Relaxed structures: Fm-3m Ca(110) on P63/mmc SrAgP(10-10)

5 cells of Ca(110) on 3 of SrAgP(10-10), with [1-11] along [1-21-3]; the film is strained by +2.6% and −2.8% in the plane and −0.1% along its normal. The learned potential PET-MAD placed the film on the substrate, for up to three pairs of terminations. DFT then relaxed up to 6 Å on each side of the interface, with the rest of the substrate held and the rest of the film rigid, and the same atoms of each slab alone.

The interface (Ag36Ca30P36Sr36), relaxed in r2SCAN+rVV10:
138
Lattice="4.394 8.2512 0 -8.7879 8.2512 0 0 0 48" pbc="T T F"
Ag -2.196 6.186 7.1
Ag 2.198 6.186 7.1
Ag -2.196 14.437 7.1
P -4.392 6.184 8.082
P 0.001 6.184 8.082
P -4.392 14.435 8.082
Sr -2.196 4.12 9.411
Sr -6.587 8.258 9.413
Sr -2.193 8.258 9.413
Sr 2.201 8.258 9.413
Sr -6.59 12.371 9.411
Sr -2.196 12.371 9.411
P 0 2.064 10.511
P -4.394 10.316 10.511
P -0.001 10.316 10.511
Ag -4.396 6.186 10.613
Ag -0.002 6.187 10.613
Ag -4.395 14.438 10.613
Ag -2.195 2.063 11.875
P -6.593 6.192 11.875
P -2.199 6.192 11.875
P 2.195 6.192 11.875
Ag -6.589 10.314 11.875
Ag -2.195 10.314 11.875
Sr 0 0 13.139
Sr -4.394 4.126 13.139
Sr 0 4.126 13.139
Sr -4.394 8.251 13.139
Sr 0 8.251 13.139
Sr -4.394 12.377 13.139
P -2.197 2.063 14.408
Ag -6.591 6.188 14.408
Ag -2.197 6.188 14.408
Ag 2.197 6.188 14.408
P -6.591 10.314 14.408
P -2.197 10.314 14.408
Ag 0 2.063 15.676
P -4.394 6.188 15.676
P 0 6.188 15.676
Ag -4.394 10.314 15.676
Ag 0 10.314 15.676
P -4.394 14.44 15.676
Sr -2.197 4.126 16.945
Sr 2.197 4.126 16.945
Sr -6.591 8.251 16.945
Sr -2.197 8.251 16.945
Sr 2.197 8.251 16.945
Sr -2.197 12.377 16.945
P 0 2.063 18.213
Ag -4.394 6.188 18.213
Ag 0 6.188 18.213
P -4.394 10.314 18.213
P 0 10.314 18.213
Ag -4.394 14.44 18.213
Ag -2.197 2.063 19.482
P -6.591 6.188 19.482
P -2.197 6.188 19.482
P 2.197 6.188 19.482
Ag -6.591 10.314 19.482
Ag -2.197 10.314 19.482
Sr 0 0 20.75
Sr -4.394 4.126 20.75
Sr 0 4.126 20.75
Sr -4.394 8.251 20.75
Sr 0 8.251 20.75
Sr -4.394 12.377 20.75
P -2.197 2.063 22.018
Ag -6.591 6.188 22.018
Ag -2.197 6.188 22.018
Ag 2.197 6.188 22.018
P -6.591 10.314 22.018
P -2.197 10.314 22.018
Ag 0 2.063 23.287
P -4.394 6.188 23.287
P 0 6.188 23.287
Ag -4.394 10.314 23.287
Ag 0 10.314 23.287
P -4.394 14.44 23.287
Sr -2.197 4.126 24.555
Sr 2.197 4.126 24.555
Sr -6.591 8.251 24.555
Sr -2.197 8.251 24.555
Sr 2.197 8.251 24.555
Sr -2.197 12.377 24.555
P -0.018 2.075 25.797
Ag -0.045 6.19 25.835
P -4.388 10.279 25.791
P -0.008 10.285 25.817
Ag -4.37 14.498 25.805
Ag -4.387 6.278 25.852
Ag -6.61 10.23 26.979
Ag -2.154 2.063 27.109
P 2.173 6.263 27.091
Ag -2.239 10.352 27.118
P -6.589 6.205 27.228
P -2.185 6.226 27.292
Sr -4.359 4.102 28.089
Sr -4.547 12.412 28.118
Sr -0.041 8.321 28.281
Sr 0.156 4.121 28.361
Sr 4.361 8.194 28.369
Sr -4.413 8.334 28.499
P -6.615 10.261 29.467
P -2.304 10.838 29.64
P -2.161 2.22 29.667
Ca -2.122 13.596 30.697
Ca -2.316 5.724 30.798
Ag -5.517 14.329 30.821
Ag 0.105 11.443 31.089
Ag -2.276 8.708 31.159
Ca 0.204 1.806 31.404
Ca -4.81 11.242 31.364
Ca 1.201 8.52 31.613
Ca -4.89 8.133 33.019
Ca 1.161 5.109 33.106
Ca -1.621 10.469 33.343
Ca -4.255 14.995 33.386
Ca -2.436 3.433 33.509
Ca -1.772 6.982 34.835
Ca 0.862 1.847 35.145
Ca -5.38 5.249 35.205
Ca -4.541 11.739 35.229
Ca 1.716 8.485 35.322
Ca -2.187 3.575 37.149
Ca 1.328 5.225 37.149
Ca -4.823 8.526 37.149
Ca -1.308 10.176 37.149
Ca -3.944 15.127 37.149
Ca 0.885 1.918 39.079
Ca -5.267 5.218 39.079
Ca -1.752 6.869 39.079
Ca 1.763 8.519 39.079
Ca -4.388 11.819 39.079
Ca -2.196 3.565 40.966
Ca 1.319 5.215 40.966
Ca -4.832 8.516 40.966
Ca -1.317 10.166 40.966
Ca -3.953 15.117 40.966

The strained slab of Fm-3m Ca(110) alone (Ca30), relaxed in r2SCAN+rVV10:
30
Lattice="4.394 8.2512 0 -8.7879 8.2512 0 0 0 23.04" pbc="T T F"
Ca 0.858 1.94 6.73
Ca -5.292 5.245 6.735
Ca -1.781 6.899 6.735
Ca 1.735 8.544 6.736
Ca -4.411 11.839 6.727
Ca -2.21 3.601 8.604
Ca 1.304 5.248 8.602
Ca -4.85 8.552 8.609
Ca -1.334 10.204 8.606
Ca -3.97 15.148 8.603
Ca 0.867 1.956 10.523
Ca -5.279 5.256 10.522
Ca -1.766 6.907 10.521
Ca 1.747 8.556 10.52
Ca -4.405 11.859 10.522
Ca -2.212 3.606 12.495
Ca 1.303 5.257 12.495
Ca -4.848 8.557 12.495
Ca -1.333 10.207 12.495
Ca -3.97 15.158 12.495
Ca 0.859 1.949 14.425
Ca -5.292 5.25 14.425
Ca -1.777 6.9 14.425
Ca 1.738 8.55 14.425
Ca -4.413 11.851 14.425
Ca -2.221 3.596 16.313
Ca 1.294 5.247 16.313
Ca -4.857 8.547 16.313
Ca -1.342 10.197 16.313
Ca -3.979 15.148 16.313
